Relaxed structures from a DFT study of B at the (11-23)[1-100] symmetric tilt grain boundary in hcp Ru

They can include metastable forms and reference structures, such as a clean host or a free molecule. Learned potentials proposed many of the starting structures, and made any amorphous part.

A periodic cell (1 B and 156 Ru atoms), relaxed in r2SCAN with the first 21 atoms held:
157
Lattice="7.0255 -5.8839 0 7.0255 5.8839 0 0 0 26.038" pbc="T T T"
Ru 4.684 -3.165 0
Ru 9.367 -3.165 0
Ru 7.025 2.719 0
Ru 1.209 0.243 0.578
Ru 5.892 0.243 0.578
Ru 10.576 0.243 0.578
Ru 6.915 -2.147 1.208
Ru 4.573 3.737 1.208
Ru 9.257 3.737 1.208
Ru 6.079 -4.632 1.687
Ru 3.737 1.252 1.687
Ru 8.42 1.252 1.687
Ru 7.972 -4.632 24.351
Ru 5.631 1.252 24.351
Ru 10.314 1.252 24.351
Ru 7.135 -2.147 24.83
Ru 4.794 3.737 24.83
Ru 9.478 3.737 24.83
Ru 3.475 0.243 25.46
Ru 8.159 0.243 25.46
Ru 12.842 0.243 25.46
Ru 4.513 -1.293 2.022
Ru 9.197 -1.295 2.027
Ru 6.855 4.586 2.026
Ru 8.397 -3.762 2.551
Ru 6.054 2.12 2.555
Ru 10.737 2.121 2.551
Ru 2.159 -0.336 3.072
Ru 6.845 -0.338 3.072
Ru 11.525 -0.336 3.072
Ru 6.05 -2.791 3.579
Ru 3.71 3.091 3.588
Ru 8.391 3.09 3.582
Ru 6.85 -5.287 4.064
Ru 4.51 0.597 4.073
Ru 9.192 0.596 4.071
Ru 3.71 -1.886 4.523
Ru 8.401 -1.89 4.533
Ru 6.053 3.996 4.523
Ru 2.151 1.526 5.023
Ru 6.831 1.524 5.029
Ru 11.517 1.532 5.016
Ru 1.371 -0.945 5.512
Ru 6.061 -0.94 5.52
Ru 10.739 -0.945 5.517
Ru 6.843 -3.414 5.984
Ru 4.497 2.462 6.008
Ru 9.18 2.465 5.996
Ru 3.703 -0.017 6.5
Ru 8.385 -0.026 6.503
Ru 13.07 -0.022 6.479
Ru 4.483 -2.473 6.958
Ru 9.177 -2.503 6.986
Ru 6.833 3.37 6.976
Ru 1.365 0.904 7.456
Ru 6.047 0.899 7.477
Ru 10.738 0.913 7.469
Ru 2.128 -1.576 7.963
Ru 6.82 -1.576 7.991
Ru 11.508 -1.562 7.976
Ru 6.034 -4.03 8.397
Ru 8.379 1.824 8.45
Ru 3.706 1.845 8.456
Ru 4.491 -0.644 8.939
Ru 9.205 -0.611 8.926
Ru 6.831 5.231 8.902
Ru 8.386 -3.12 9.411
Ru 6.039 2.758 9.409
Ru 10.707 2.768 9.361
Ru 2.135 0.297 9.887
Ru 6.809 0.266 9.927
Ru 11.528 0.315 9.938
B 7.055 -4.742 10.115
Ru 8.372 3.707 10.435
Ru 6.059 -2.231 10.476
Ru 10.722 -2.161 10.464
Ru 9.134 1.208 10.942
Ru 4.487 1.263 10.944
Ru 8.378 -1.283 11.319
Ru 3.64 -1.223 11.34
Ru 6.062 4.618 11.366
Ru 11.341 2.21 11.748
Ru 6.878 2.111 11.801
Ru 9.263 -3.784 11.858
Ru 6.65 -4.494 12.115
Ru 1.274 -0.4 12.326
Ru 10.6 -0.293 12.368
Ru 5.892 -0.247 12.446
Ru 4.668 3.087 13.005
Ru 9.319 3.073 13.009
Ru 7.249 -2.462 13.301
Ru 8.257 -0.045 13.498
Ru 12.764 -0.388 13.737
Ru 3.47 -0.264 13.651
Ru 4.915 -3.747 14.143
Ru 9.51 -3.692 14.282
Ru 7.137 2.195 14.252
Ru 10.357 -1.205 14.704
Ru 8.033 4.654 14.724
Ru 5.634 -1.191 14.751
Ru 7.219 -4.597 15.054
Ru 4.862 1.306 15.087
Ru 9.585 1.336 15.123
Ru 3.363 -2.12 15.569
Ru 5.664 3.751 15.648
Ru 8.031 -2.112 15.688
Ru 2.551 0.344 16.122
Ru 11.895 0.349 16.133
Ru 7.242 0.362 16.1
Ru 5.67 -3.076 16.62
Ru 10.365 -3.07 16.646
Ru 8.014 2.817 16.64
Ru 4.868 -0.599 17.131
Ru 9.566 -0.575 17.117
Ru 7.219 5.294 17.115
Ru 8.001 -3.991 17.575
Ru 5.668 1.872 17.589
Ru 10.352 1.902 17.6
Ru 2.543 -1.524 18.068
Ru 7.212 -1.528 18.095
Ru 11.911 -1.523 18.085
Ru 3.311 0.943 18.568
Ru 8.002 0.936 18.563
Ru 12.683 0.941 18.566
Ru 4.877 -2.464 19.057
Ru 9.554 -2.462 19.059
Ru 7.214 3.416 19.06
Ru 0.979 0.007 19.546
Ru 10.346 0.015 19.548
Ru 5.66 0.02 19.553
Ru 7.213 -3.395 20.034
Ru 4.866 2.489 20.035
Ru 9.552 2.491 20.036
Ru 3.309 -0.916 20.523
Ru 7.994 -0.916 20.528
Ru 12.679 -0.916 20.523
Ru 2.533 1.555 21.018
Ru 7.218 1.554 21.017
Ru 11.903 1.553 21.019
Ru 5.654 -1.863 21.514
Ru 10.336 -1.864 21.512
Ru 7.994 4.018 21.51
Ru 7.2 -5.268 21.969
Ru 4.858 0.615 21.971
Ru 9.543 0.617 21.968
Ru 7.998 -2.779 22.452
Ru 5.658 3.105 22.453
Ru 10.341 3.105 22.453
Ru 2.525 -0.326 22.966
Ru 7.21 -0.325 22.968
Ru 11.892 -0.327 22.964
Ru 5.654 -3.753 23.486
Ru 3.312 2.131 23.487
Ru 7.996 2.133 23.486
Ru 4.856 -1.288 24.017
Ru 9.539 -1.289 24.018
Ru 7.197 4.595 24.017

A slab (1 B and 156 Ru atoms, net moment 1.9 μB), relaxed in r2SCAN with the first 21 atoms held:
157
Lattice="7.0255 -5.8839 0 7.0255 5.8839 0 0 0 37.92" pbc="T T F"
Ru 7.97 -4.627 17.519
Ru 5.629 1.257 17.519
Ru 10.313 1.257 17.519
Ru 7.13 -2.144 17.993
Ru 4.789 3.74 17.993
Ru 9.473 3.74 17.993
Ru 3.472 0.247 18.628
Ru 8.156 0.247 18.628
Ru 12.84 0.247 18.628
Ru 4.683 -3.158 19.201
Ru 9.366 -3.158 19.201
Ru 7.024 2.726 19.201
Ru 1.205 0.25 19.782
Ru 5.889 0.25 19.782
Ru 10.573 0.25 19.782
Ru 6.915 -2.14 20.409
Ru 4.573 3.744 20.409
Ru 9.257 3.744 20.409
Ru 6.074 -4.626 20.891
Ru 3.732 1.258 20.891
Ru 8.415 1.258 20.891
B 9.013 -1.979 6.358
Ru 7.112 -2.806 6.452
Ru 4.927 3.121 6.46
Ru 9.53 3.117 6.502
Ru 3.287 -0.335 6.943
Ru 12.67 -0.286 6.942
Ru 7.924 -0.245 6.9
Ru 9.589 -3.735 7.332
Ru 7.191 2.231 7.343
Ru 4.816 -3.685 7.363
Ru 5.609 -1.206 7.755
Ru 10.338 -1.192 7.778
Ru 7.952 4.676 7.789
Ru 7.233 -4.618 8.248
Ru 4.87 1.283 8.268
Ru 9.555 1.27 8.274
Ru 3.294 -2.161 8.808
Ru 7.985 -2.159 8.764
Ru 5.639 3.743 8.781
Ru 2.504 0.315 9.267
Ru 7.18 0.333 9.273
Ru 11.88 0.347 9.272
Ru 5.639 -3.07 9.733
Ru 10.311 -3.066 9.737
Ru 7.977 2.805 9.751
Ru 4.864 -0.603 10.237
Ru 7.201 5.277 10.247
Ru 9.539 -0.604 10.25
Ru 7.976 -4.015 10.734
Ru 5.63 1.869 10.739
Ru 10.312 1.869 10.749
Ru 2.51 -1.545 11.237
Ru 7.198 -1.547 11.214
Ru 11.875 -1.544 11.231
Ru 3.3 0.927 11.703
Ru 7.979 0.927 11.701
Ru 12.667 0.93 11.706
Ru 4.856 -2.476 12.197
Ru 9.539 -2.478 12.197
Ru 7.194 3.409 12.203
Ru 0.957 0.015 12.698
Ru 5.64 0.012 12.694
Ru 10.322 0.013 12.701
Ru 7.192 -3.4 13.183
Ru 4.85 2.484 13.186
Ru 9.532 2.482 13.19
Ru 3.294 -0.925 13.674
Ru 7.976 -0.927 13.669
Ru 12.661 -0.925 13.67
Ru 2.521 1.547 14.163
Ru 7.202 1.544 14.164
Ru 11.886 1.547 14.164
Ru 5.639 -1.873 14.657
Ru 10.321 -1.872 14.658
Ru 7.98 4.012 14.66
Ru 7.188 -5.272 15.127
Ru 4.847 0.611 15.127
Ru 9.529 0.611 15.129
Ru 7.988 -2.78 15.605
Ru 5.646 3.104 15.607
Ru 10.329 3.106 15.608
Ru 2.512 -0.328 16.123
Ru 7.197 -0.328 16.122
Ru 11.88 -0.328 16.122
Ru 5.647 -3.753 16.641
Ru 3.305 2.131 16.641
Ru 7.989 2.131 16.642
Ru 4.848 -1.286 17.171
Ru 9.532 -1.286 17.17
Ru 7.189 4.598 17.17
Ru 4.514 -1.284 21.235
Ru 9.197 -1.284 21.236
Ru 6.855 4.6 21.236
Ru 8.397 -3.751 21.764
Ru 6.054 2.133 21.764
Ru 10.738 2.133 21.764
Ru 2.165 -0.325 22.285
Ru 6.849 -0.325 22.285
Ru 11.533 -0.325 22.285
Ru 6.061 -2.779 22.797
Ru 3.719 3.105 22.797
Ru 8.402 3.105 22.797
Ru 6.857 -5.274 23.284
Ru 4.515 0.61 23.284
Ru 9.199 0.61 23.284
Ru 3.724 -1.869 23.748
Ru 8.408 -1.869 23.748
Ru 6.066 4.015 23.748
Ru 2.16 1.55 24.238
Ru 6.844 1.55 24.238
Ru 11.527 1.55 24.238
Ru 1.385 -0.917 24.731
Ru 6.068 -0.917 24.731
Ru 10.752 -0.917 24.731
Ru 6.853 -3.392 25.218
Ru 4.511 2.492 25.218
Ru 9.195 2.492 25.218
Ru 3.724 0.007 25.717
Ru 8.407 0.007 25.717
Ru 13.091 0.007 25.717
Ru 4.51 -2.477 26.213
Ru 9.194 -2.477 26.213
Ru 6.852 3.407 26.213
Ru 1.381 0.932 26.687
Ru 6.065 0.932 26.687
Ru 10.748 0.932 26.687
Ru 2.16 -1.534 27.176
Ru 6.843 -1.534 27.176
Ru 11.527 -1.534 27.176
Ru 6.079 -4.006 27.674
Ru 3.737 1.878 27.674
Ru 8.421 1.878 27.674
Ru 4.506 -0.596 28.173
Ru 9.189 -0.596 28.173
Ru 6.848 5.287 28.173
Ru 3.713 -3.075 28.661
Ru 8.397 -3.075 28.661
Ru 6.055 2.809 28.661
Ru 2.178 0.325 29.123
Ru 6.861 0.325 29.123
Ru 11.545 0.325 29.123
Ru 6.091 -2.137 29.664
Ru 10.775 -2.137 29.664
Ru 8.433 3.747 29.664
Ru 6.817 -4.616 30.136
Ru 4.475 1.268 30.136
Ru 9.159 1.268 30.136
Ru 3.74 -1.195 30.556
Ru 8.424 -1.195 30.556
Ru 6.082 4.689 30.556
Ru 4.489 -3.706 30.973
Ru 9.173 -3.706 30.973
Ru 6.831 2.178 30.973
Ru 1.385 -0.274 31.426
Ru 6.069 -0.274 31.426
Ru 10.752 -0.274 31.426

A slab (1 B and 156 Ru atoms, net moment 2.8 μB), relaxed in r2SCAN with the first 21 atoms held:
157
Lattice="7.0255 -5.8839 0 7.0255 5.8839 0 0 0 37.92" pbc="T T F"
Ru 7.97 -4.627 17.519
Ru 5.629 1.257 17.519
Ru 10.313 1.257 17.519
Ru 7.13 -2.144 17.993
Ru 4.789 3.74 17.993
Ru 9.473 3.74 17.993
Ru 3.472 0.247 18.628
Ru 8.156 0.247 18.628
Ru 12.84 0.247 18.628
Ru 4.683 -3.158 19.201
Ru 9.366 -3.158 19.201
Ru 7.024 2.726 19.201
Ru 1.205 0.25 19.782
Ru 5.889 0.25 19.782
Ru 10.573 0.25 19.782
Ru 6.915 -2.14 20.409
Ru 4.573 3.744 20.409
Ru 9.257 3.744 20.409
Ru 6.074 -4.626 20.891
Ru 3.732 1.258 20.891
Ru 8.415 1.258 20.891
Ru 7.169 -2.795 6.465
Ru 9.545 3.037 6.47
Ru 4.855 3.129 6.478
B 1.359 0.613 6.717
Ru 3.261 -0.335 6.901
Ru 7.966 -0.314 6.935
Ru 12.625 -0.279 6.923
Ru 9.58 -3.656 7.333
Ru 4.863 -3.666 7.366
Ru 7.21 2.181 7.362
Ru 7.95 4.66 7.718
Ru 5.633 -1.214 7.785
Ru 10.304 -1.182 7.775
Ru 4.865 1.254 8.236
Ru 7.184 -4.607 8.312
Ru 9.556 1.269 8.278
Ru 3.295 -2.157 8.765
Ru 7.979 -2.157 8.77
Ru 5.646 3.731 8.773
Ru 2.512 0.322 9.253
Ru 7.188 0.321 9.254
Ru 11.87 0.334 9.251
Ru 10.323 -3.067 9.761
Ru 5.613 -3.048 9.769
Ru 7.975 2.799 9.751
Ru 4.858 -0.599 10.24
Ru 9.544 -0.614 10.242
Ru 7.212 5.276 10.232
Ru 5.632 1.871 10.737
Ru 7.986 -4.015 10.761
Ru 10.317 1.868 10.752
Ru 2.508 -1.546 11.219
Ru 7.197 -1.544 11.228
Ru 11.883 -1.543 11.222
Ru 3.295 0.928 11.695
Ru 7.98 0.927 11.7
Ru 12.667 0.928 11.701
Ru 4.854 -2.474 12.207
Ru 9.542 -2.472 12.204
Ru 7.195 3.404 12.199
Ru 0.956 0.01 12.697
Ru 5.64 0.012 12.695
Ru 10.327 0.013 12.699
Ru 7.192 -3.4 13.193
Ru 4.851 2.484 13.186
Ru 9.532 2.483 13.189
Ru 3.293 -0.925 13.668
Ru 7.979 -0.928 13.67
Ru 12.661 -0.925 13.669
Ru 2.521 1.546 14.163
Ru 7.204 1.546 14.163
Ru 11.889 1.547 14.163
Ru 5.64 -1.872 14.661
Ru 10.323 -1.874 14.66
Ru 7.979 4.013 14.659
Ru 7.189 -5.273 15.126
Ru 4.847 0.611 15.126
Ru 9.531 0.612 15.128
Ru 7.989 -2.779 15.61
Ru 5.646 3.105 15.608
Ru 10.331 3.105 15.607
Ru 2.513 -0.328 16.121
Ru 7.197 -0.326 16.122
Ru 11.88 -0.327 16.123
Ru 5.647 -3.753 16.642
Ru 3.305 2.131 16.642
Ru 7.99 2.13 16.641
Ru 4.848 -1.285 17.171
Ru 9.532 -1.285 17.171
Ru 7.19 4.597 17.17
Ru 4.514 -1.284 21.236
Ru 9.197 -1.284 21.236
Ru 6.855 4.6 21.236
Ru 8.397 -3.751 21.764
Ru 6.055 2.133 21.764
Ru 10.738 2.133 21.764
Ru 2.165 -0.325 22.285
Ru 6.849 -0.325 22.285
Ru 11.533 -0.325 22.285
Ru 6.061 -2.779 22.797
Ru 3.719 3.105 22.797
Ru 8.402 3.105 22.797
Ru 6.857 -5.274 23.284
Ru 4.515 0.61 23.284
Ru 9.199 0.61 23.284
Ru 3.724 -1.869 23.748
Ru 8.408 -1.869 23.748
Ru 6.066 4.015 23.748
Ru 2.16 1.55 24.238
Ru 6.844 1.55 24.238
Ru 11.527 1.55 24.238
Ru 1.385 -0.917 24.731
Ru 6.068 -0.917 24.731
Ru 10.752 -0.917 24.731
Ru 6.853 -3.392 25.218
Ru 4.511 2.492 25.218
Ru 9.195 2.492 25.218
Ru 3.724 0.007 25.717
Ru 8.407 0.007 25.717
Ru 13.091 0.007 25.717
Ru 4.51 -2.477 26.213
Ru 9.194 -2.477 26.213
Ru 6.852 3.407 26.213
Ru 1.381 0.932 26.687
Ru 6.065 0.932 26.687
Ru 10.748 0.932 26.687
Ru 2.16 -1.534 27.176
Ru 6.843 -1.534 27.176
Ru 11.527 -1.534 27.176
Ru 6.079 -4.006 27.674
Ru 3.737 1.878 27.674
Ru 8.421 1.878 27.674
Ru 4.506 -0.597 28.173
Ru 9.189 -0.596 28.173
Ru 6.848 5.287 28.173
Ru 3.713 -3.075 28.661
Ru 8.397 -3.075 28.661
Ru 6.055 2.809 28.661
Ru 2.178 0.325 29.123
Ru 6.861 0.325 29.123
Ru 11.545 0.325 29.123
Ru 6.091 -2.137 29.664
Ru 10.775 -2.137 29.664
Ru 8.433 3.747 29.664
Ru 6.817 -4.616 30.136
Ru 4.475 1.268 30.136
Ru 9.158 1.268 30.136
Ru 3.74 -1.195 30.556
Ru 8.424 -1.195 30.556
Ru 6.082 4.689 30.556
Ru 4.489 -3.706 30.973
Ru 9.173 -3.706 30.973
Ru 6.831 2.178 30.973
Ru 1.385 -0.274 31.426
Ru 6.069 -0.273 31.426
Ru 10.752 -0.274 31.426

A slab (1 B and 156 Ru atoms, net moment 2.8 μB), relaxed in r2SCAN with the first 21 atoms held:
157
Lattice="7.0255 -5.8839 0 7.0255 5.8839 0 0 0 37.92" pbc="T T F"
Ru 7.97 -4.627 17.519
Ru 5.629 1.257 17.519
Ru 10.313 1.257 17.519
Ru 7.13 -2.144 17.993
Ru 4.789 3.74 17.993
Ru 9.473 3.74 17.993
Ru 3.472 0.247 18.628
Ru 8.156 0.247 18.628
Ru 12.84 0.247 18.628
Ru 4.683 -3.158 19.201
Ru 9.366 -3.158 19.201
Ru 7.024 2.726 19.201
Ru 1.205 0.25 19.782
Ru 5.889 0.25 19.782
Ru 10.573 0.25 19.782
Ru 6.915 -2.14 20.409
Ru 4.573 3.744 20.409
Ru 9.257 3.744 20.409
Ru 6.074 -4.626 20.891
Ru 3.732 1.258 20.891
Ru 8.415 1.258 20.891
Ru 7.197 -2.757 6.491
Ru 4.855 3.127 6.491
Ru 9.539 3.127 6.491
Ru 3.278 -0.302 6.943
Ru 7.962 -0.302 6.943
Ru 12.645 -0.302 6.943
Ru 4.871 -3.678 7.36
Ru 9.554 -3.678 7.36
Ru 7.213 2.206 7.36
Ru 5.604 -1.213 7.781
Ru 10.288 -1.213 7.781
Ru 7.946 4.671 7.781
Ru 7.219 -4.616 8.257
Ru 4.878 1.268 8.257
Ru 9.561 1.268 8.257
Ru 3.307 -2.156 8.791
Ru 7.99 -2.156 8.791
Ru 5.649 3.727 8.791
Ru 2.5 0.327 9.254
Ru 7.184 0.327 9.254
Ru 11.867 0.327 9.254
Ru 5.635 -3.075 9.743
Ru 10.319 -3.075 9.743
Ru 7.977 2.809 9.743
Ru 4.867 -0.603 10.242
Ru 9.55 -0.603 10.242
Ru 7.209 5.281 10.242
Ru 7.973 -4.014 10.745
Ru 5.631 1.87 10.745
Ru 10.315 1.87 10.745
Ru 2.511 -1.544 11.229
Ru 7.195 -1.544 11.229
Ru 11.878 -1.544 11.229
Ru 3.299 0.928 11.701
Ru 7.982 0.928 11.701
Ru 12.666 0.928 11.701
Ru 4.856 -2.476 12.199
Ru 9.539 -2.476 12.199
Ru 7.197 3.408 12.199
Ru 0.956 0.013 12.697
Ru 5.64 0.012 12.697
Ru 10.324 0.012 12.697
Ru 7.192 -3.4 13.188
Ru 4.851 2.484 13.188
Ru 9.534 2.484 13.188
Ru 3.294 -0.925 13.672
Ru 7.977 -0.926 13.672
Ru 12.661 -0.925 13.672
Ru 2.52 1.545 14.162
Ru 7.204 1.545 14.162
Ru 11.887 1.545 14.162
Ru 5.639 -1.873 14.659
Ru 10.322 -1.873 14.659
Ru 7.98 4.011 14.659
Ru 7.189 -5.273 15.127
Ru 4.847 0.611 15.127
Ru 9.531 0.611 15.127
Ru 7.988 -2.779 15.607
Ru 5.646 3.104 15.607
Ru 10.33 3.105 15.607
Ru 2.513 -0.327 16.122
Ru 7.197 -0.327 16.122
Ru 11.88 -0.327 16.122
Ru 5.647 -3.752 16.642
Ru 3.305 2.131 16.642
Ru 7.989 2.132 16.642
Ru 4.848 -1.285 17.17
Ru 9.532 -1.285 17.17
Ru 7.19 4.598 17.17
Ru 4.513 -1.284 21.236
Ru 9.197 -1.285 21.236
Ru 6.856 4.598 21.236
Ru 8.397 -3.752 21.766
Ru 6.055 2.134 21.764
Ru 10.739 2.132 21.763
Ru 2.166 -0.324 22.284
Ru 6.85 -0.325 22.282
Ru 11.534 -0.325 22.284
Ru 6.062 -2.779 22.799
Ru 3.719 3.104 22.799
Ru 8.403 3.106 22.797
Ru 6.856 -5.272 23.285
Ru 4.516 0.611 23.283
Ru 9.2 0.609 23.283
Ru 3.726 -1.868 23.747
Ru 8.409 -1.869 23.747
Ru 6.067 4.015 23.747
Ru 2.159 1.55 24.242
Ru 6.846 1.547 24.24
Ru 11.528 1.55 24.24
Ru 1.383 -0.919 24.731
Ru 6.069 -0.918 24.727
Ru 10.753 -0.918 24.733
Ru 6.853 -3.395 25.218
Ru 4.512 2.491 25.22
Ru 9.198 2.491 25.217
Ru 3.722 0.007 25.71
Ru 8.411 0.01 25.713
Ru 13.089 0.002 25.718
Ru 4.512 -2.478 26.212
Ru 9.192 -2.478 26.219
Ru 6.851 3.405 26.215
Ru 1.38 0.929 26.697
Ru 6.068 0.931 26.689
Ru 10.755 0.932 26.695
Ru 2.162 -1.538 27.17
Ru 6.857 -1.536 27.161
Ru 11.529 -1.535 27.185
Ru 6.083 -4.011 27.684
Ru 3.73 1.881 27.676
Ru 8.416 1.866 27.674
Ru 4.485 -0.57 28.147
Ru 9.196 -0.59 28.154
Ru 6.848 5.277 28.165
Ru 3.718 -3.068 28.664
Ru 8.41 -3.081 28.663
Ru 6.061 2.802 28.661
Ru 2.166 0.323 29.149
Ru 6.852 0.323 29.144
Ru 11.543 0.327 29.141
Ru 6.056 -2.13 29.61
Ru 8.429 3.745 29.643
Ru 10.763 -2.152 29.685
Ru 4.506 1.266 30.131
Ru 9.177 1.297 30.14
Ru 6.822 -4.63 30.198
Ru 3.735 -1.184 30.551
Ru 8.451 -1.176 30.583
Ru 6.08 4.662 30.555
Ru 4.468 -3.685 30.993
Ru 9.159 -3.741 31.016
Ru 6.836 2.165 30.981
B 7.26 -2.794 31.202
Ru 1.394 -0.366 31.448
Ru 10.754 -0.274 31.439
Ru 6.043 -0.311 31.452

A slab (1 B and 155 Ru atoms, net moment 0.1 μB), relaxed in r2SCAN with the first 21 atoms held:
156
Lattice="7.0255 -5.8839 0 7.0255 5.8839 0 0 0 37.92" pbc="T T F"
Ru 7.97 -4.627 17.519
Ru 5.629 1.257 17.519
Ru 10.313 1.257 17.519
Ru 7.13 -2.144 17.993
Ru 4.789 3.74 17.993
Ru 9.473 3.74 17.993
Ru 3.472 0.247 18.628
Ru 8.156 0.247 18.628
Ru 12.84 0.247 18.628
Ru 4.683 -3.158 19.201
Ru 9.366 -3.158 19.201
Ru 7.024 2.726 19.201
Ru 1.205 0.25 19.782
Ru 5.889 0.25 19.782
Ru 10.573 0.25 19.782
Ru 6.915 -2.14 20.409
Ru 4.573 3.744 20.409
Ru 9.257 3.744 20.409
Ru 6.074 -4.626 20.891
Ru 3.732 1.258 20.891
Ru 8.415 1.258 20.891
Ru 7.197 -2.757 6.491
Ru 4.855 3.127 6.491
Ru 9.539 3.127 6.491
Ru 3.278 -0.302 6.943
Ru 7.962 -0.302 6.943
Ru 12.645 -0.302 6.943
Ru 4.871 -3.678 7.36
Ru 9.555 -3.678 7.36
Ru 7.213 2.206 7.36
Ru 5.604 -1.213 7.781
Ru 10.288 -1.213 7.781
Ru 7.946 4.671 7.781
Ru 7.22 -4.616 8.257
Ru 4.878 1.268 8.257
Ru 9.562 1.268 8.257
Ru 3.307 -2.157 8.791
Ru 7.991 -2.157 8.791
Ru 5.649 3.727 8.791
Ru 2.5 0.327 9.254
Ru 7.184 0.327 9.254
Ru 11.867 0.327 9.254
Ru 5.635 -3.075 9.743
Ru 10.319 -3.075 9.743
Ru 7.977 2.809 9.743
Ru 4.867 -0.603 10.242
Ru 9.55 -0.603 10.242
Ru 7.209 5.281 10.242
Ru 7.973 -4.014 10.745
Ru 5.631 1.87 10.745
Ru 10.315 1.87 10.745
Ru 2.511 -1.544 11.229
Ru 7.195 -1.544 11.229
Ru 11.878 -1.544 11.229
Ru 3.299 0.928 11.701
Ru 7.982 0.928 11.701
Ru 12.666 0.928 11.701
Ru 4.856 -2.476 12.199
Ru 9.539 -2.476 12.199
Ru 7.197 3.408 12.199
Ru 0.956 0.012 12.697
Ru 5.64 0.012 12.697
Ru 10.324 0.012 12.697
Ru 7.192 -3.4 13.188
Ru 4.851 2.484 13.188
Ru 9.534 2.484 13.188
Ru 3.294 -0.926 13.672
Ru 7.978 -0.926 13.672
Ru 12.661 -0.926 13.672
Ru 2.52 1.545 14.162
Ru 7.204 1.545 14.162
Ru 11.887 1.545 14.162
Ru 5.639 -1.873 14.659
Ru 10.322 -1.873 14.659
Ru 7.981 4.011 14.659
Ru 7.189 -5.273 15.127
Ru 4.847 0.611 15.127
Ru 9.531 0.611 15.127
Ru 7.988 -2.779 15.607
Ru 5.646 3.104 15.607
Ru 10.33 3.104 15.607
Ru 2.513 -0.327 16.122
Ru 7.197 -0.327 16.122
Ru 11.88 -0.327 16.122
Ru 5.647 -3.753 16.641
Ru 3.305 2.131 16.642
Ru 7.989 2.131 16.642
Ru 4.848 -1.286 17.171
Ru 9.532 -1.286 17.17
Ru 7.19 4.598 17.17
Ru 4.514 -1.284 21.237
Ru 9.198 -1.284 21.235
Ru 6.855 4.601 21.234
Ru 8.397 -3.749 21.762
Ru 6.054 2.133 21.763
Ru 10.738 2.132 21.763
Ru 2.165 -0.324 22.286
Ru 6.849 -0.326 22.287
Ru 11.532 -0.325 22.284
Ru 6.062 -2.78 22.801
Ru 3.719 3.105 22.797
Ru 8.4 3.105 22.796
Ru 6.856 -5.269 23.283
Ru 4.515 0.608 23.285
Ru 9.197 0.611 23.281
Ru 3.724 -1.867 23.748
Ru 8.409 -1.869 23.748
Ru 6.064 4.014 23.746
Ru 2.161 1.548 24.239
Ru 6.844 1.552 24.235
Ru 11.528 1.554 24.236
Ru 1.382 -0.917 24.73
Ru 6.069 -0.915 24.736
Ru 10.751 -0.919 24.728
Ru 6.854 -3.389 25.221
Ru 4.509 2.485 25.221
Ru 9.197 2.49 25.208
Ru 3.726 0.002 25.727
Ru 8.404 0.005 25.716
Ru 13.091 0.006 25.722
Ru 4.513 -2.48 26.212
Ru 9.189 -2.478 26.21
Ru 6.846 3.409 26.212
Ru 1.384 0.932 26.691
Ru 6.057 0.934 26.683
Ru 10.746 0.933 26.677
Ru 2.159 -1.538 27.178
Ru 6.837 -1.533 27.203
Ru 11.53 -1.534 27.175
Ru 8.426 1.895 27.644
Ru 6.072 -4.004 27.68
Ru 3.735 1.878 27.657
Ru 4.507 -0.6 28.189
Ru 9.187 -0.597 28.172
Ru 6.846 5.29 28.164
Ru 3.712 -3.075 28.647
Ru 8.395 -3.082 28.673
Ru 6.067 2.81 28.675
Ru 2.182 0.322 29.121
Ru 6.863 0.349 29.131
Ru 11.542 0.318 29.116
Ru 6.113 -2.157 29.718
Ru 10.735 -2.108 29.661
Ru 8.411 3.736 29.652
Ru 4.451 1.31 30.11
Ru 9.177 1.267 30.107
Ru 6.808 -4.637 30.152
Ru 8.478 -1.205 30.525
Ru 6.069 4.667 30.546
Ru 3.701 -1.264 30.599
B 5.611 -0.336 30.663
Ru 4.477 -3.738 30.958
Ru 9.165 -3.726 30.984
Ru 6.887 2.181 30.986
Ru 1.382 -0.275 31.423
Ru 10.774 -0.269 31.438
